Relaxed structures from a DFT study of interstitial Li at the I1 stacking fault on (0001) in GaN (P63mc)

They can include metastable forms and reference structures, such as a clean host or a free molecule. Learned potentials proposed many of the starting structures, and made any amorphous part.

A guest at one site (Ga108LiN108, charge +1), relaxed in r2SCAN:
217
Lattice="9.551 -5.5143 0 0 11.0286 0 -1.5918 0.9191 23.3344" pbc="T T T"
Ga 7.956 -2.759 -0.002
Ga 3.179 -0.001 -0.001
Ga 6.363 -0.002 -0.002
Ga 9.547 -0.002 -0.002
Ga 1.588 2.755 0
Ga 4.771 2.756 -0.001
Ga 7.955 2.755 -0.002
Ga 3.18 5.512 -0.001
Ga 6.363 5.513 -0.002
Ga 9.547 5.513 -0.001
Ga 1.588 8.27 -0.002
Ga 4.772 8.27 -0.002
N 7.956 -2.759 1.95
N 3.18 -0.001 1.952
N 6.363 -0.001 1.952
N 1.589 2.755 1.953
N 4.771 2.755 1.952
N 7.955 2.755 1.95
N -0.003 5.512 1.95
N 3.18 5.512 1.952
N 6.363 5.512 1.95
N 1.588 8.271 1.95
N 4.772 8.271 1.95
N -0.003 11.027 1.952
Ga 4.771 -0.92 2.586
Ga 7.956 -0.921 2.582
Ga -0.003 1.837 2.586
Ga 3.18 1.837 2.588
Ga 6.363 1.837 2.586
Ga 1.588 4.593 2.586
Ga 4.772 4.593 2.586
Ga 7.955 4.594 2.582
Ga -0.004 7.351 2.582
Ga 3.18 7.351 2.582
Ga 6.364 7.351 2.582
Ga 1.589 10.108 2.586
N 4.771 -0.92 4.543
N 7.956 -0.921 4.537
N -0.003 1.838 4.543
N 3.18 1.837 4.547
N 6.363 1.838 4.543
N 1.588 4.592 4.543
N 4.772 4.592 4.543
N 7.956 4.594 4.537
N -0.004 7.351 4.537
N 3.18 7.351 4.537
N 6.364 7.351 4.537
N 1.59 10.108 4.543
Ga 7.954 -2.757 5.168
Ga 3.18 -0.001 5.176
Ga 6.365 -0.002 5.167
Ga 1.589 2.755 5.176
Ga 4.772 2.755 5.176
Ga 7.957 2.757 5.168
Ga -0.006 5.514 5.168
Ga 3.18 5.515 5.167
Ga 6.366 5.514 5.168
Ga 1.588 8.268 5.168
Ga 4.772 8.268 5.168
Ga -0.005 11.026 5.167
N 7.953 -2.757 7.126
N 3.18 -0.001 7.143
N 6.368 -0.003 7.126
N 1.589 2.755 7.143
N 4.772 2.755 7.143
N 7.959 2.758 7.126
N -0.007 5.515 7.126
N 3.18 5.517 7.126
N 6.367 5.515 7.126
N 1.588 8.266 7.126
N 4.772 8.266 7.126
N -0.007 11.025 7.126
Ga 4.781 -0.927 7.747
Ga -0.014 1.832 7.747
Ga 6.374 1.832 7.747
Ga 1.587 4.605 7.747
Ga 4.774 4.605 7.747
Ga 1.58 10.101 7.747
Ga 7.958 -0.922 7.761
Ga 3.18 1.837 7.767
Ga 7.954 4.593 7.761
Ga -0.003 7.351 7.759
Ga 3.18 7.354 7.761
Ga 6.364 7.351 7.759
N 4.79 -0.936 9.709
N 7.958 -0.921 9.721
N -0.025 1.83 9.709
N 6.386 1.83 9.709
N 1.584 4.617 9.709
N 4.777 4.617 9.709
N 7.955 4.593 9.721
N -0.003 7.351 9.718
N 3.181 7.353 9.721
N 6.364 7.351 9.718
N 1.572 10.093 9.709
N 3.181 1.837 9.756
Ga 3.181 -0.085 10.292
Ga 1.516 2.798 10.292
Ga 4.845 2.798 10.292
Ga 7.943 -2.756 10.357
Ga 6.37 -0.004 10.355
Ga 7.969 2.758 10.357
Ga -0.012 5.523 10.357
Ga 3.181 5.519 10.355
Ga 6.373 5.523 10.357
Ga 1.584 8.258 10.357
Ga 4.777 8.258 10.357
Ga -0.009 11.024 10.355
Li 3.181 1.837 11.664
N 7.967 -2.768 12.313
N 4.775 -2.744 12.313
N 3.181 0.034 12.304
N 6.388 -0.015 12.313
N 1.619 2.739 12.304
N 4.742 2.739 12.303
N 7.944 2.747 12.313
N 0.011 5.508 12.313
N 3.181 5.541 12.313
N 6.35 5.508 12.313
N 1.586 8.285 12.313
N -0.027 11.013 12.313
Ga 6.379 -1.851 12.967
Ga 3.18 -1.83 12.96
Ga 1.513 0.874 13.026
Ga 4.847 0.875 13.026
Ga 7.973 0.911 12.967
Ga 0.005 3.67 12.96
Ga 6.356 3.67 12.96
Ga 3.181 3.762 13.026
Ga 7.939 6.425 12.967
Ga 1.586 6.45 12.967
Ga 4.775 6.451 12.967
Ga -0.018 9.178 12.967
N 3.18 -1.832 14.906
N 6.368 -1.84 14.913
N 1.58 0.913 14.941
N 4.78 0.913 14.941
N 7.959 0.914 14.913
N 0.003 3.671 14.906
N 3.18 3.684 14.94
N 6.358 3.671 14.906
N 1.59 6.436 14.913
N 4.771 6.436 14.913
N 7.953 6.429 14.913
N -0.008 9.188 14.913
Ga 4.774 -2.754 15.561
Ga 7.959 -2.762 15.561
Ga 3.18 -0.007 15.576
Ga 6.38 -0.01 15.579
Ga 1.584 2.759 15.576
Ga 4.777 2.759 15.576
Ga 7.953 2.752 15.561
Ga 0.001 5.512 15.561
Ga 3.18 5.531 15.579
Ga 6.36 5.512 15.561
Ga 1.587 8.274 15.561
Ga -0.019 11.018 15.579
N 7.957 -2.759 17.507
N 3.18 -0.001 17.515
N 6.367 -0.003 17.517
N 1.588 2.756 17.515
N 4.772 2.756 17.515
N 7.954 2.755 17.507
N -0.002 5.512 17.507
N 3.18 5.516 17.517
N 6.362 5.512 17.507
N 1.588 8.272 17.507
N 4.772 8.272 17.507
N -0.007 11.025 17.517
Ga 6.365 -1.842 18.157
Ga 1.587 0.917 18.16
Ga 4.773 0.917 18.16
Ga 7.959 0.918 18.157
Ga -0.005 3.675 18.158
Ga 3.18 3.676 18.16
Ga 6.365 3.676 18.158
Ga 1.586 6.434 18.157
Ga 4.774 6.434 18.157
Ga 7.953 6.432 18.157
Ga -0.005 9.186 18.157
Ga 3.18 9.187 18.158
N 6.364 -1.841 20.103
N 1.588 0.917 20.104
N 4.772 0.917 20.105
N 7.956 0.918 20.103
N -0.004 3.675 20.103
N 3.18 3.675 20.105
N 6.364 3.675 20.104
N 1.587 6.432 20.103
N 4.772 6.432 20.103
N 7.954 6.432 20.103
N -0.004 9.188 20.103
N 3.18 9.189 20.104
Ga 7.956 -2.759 20.746
Ga 3.18 -0.002 20.746
Ga 6.364 -0.002 20.745
Ga 1.588 2.756 20.746
Ga 4.772 2.756 20.746
Ga 7.955 2.755 20.746
Ga -0.004 5.513 20.746
Ga 3.18 5.514 20.745
Ga 6.363 5.513 20.746
Ga 1.588 8.27 20.746
Ga 4.772 8.27 20.746
Ga -0.005 11.027 20.745
N 7.956 -2.759 22.695
N 3.179 -0.001 22.695
N 6.363 -0.002 22.695
N 1.588 2.756 22.695
N 4.771 2.756 22.695
N 7.955 2.755 22.695
N -0.004 5.512 22.695
N 3.179 5.513 22.694
N 6.363 5.513 22.695
N 1.588 8.27 22.695
N 4.772 8.27 22.695
N -0.004 11.027 22.694
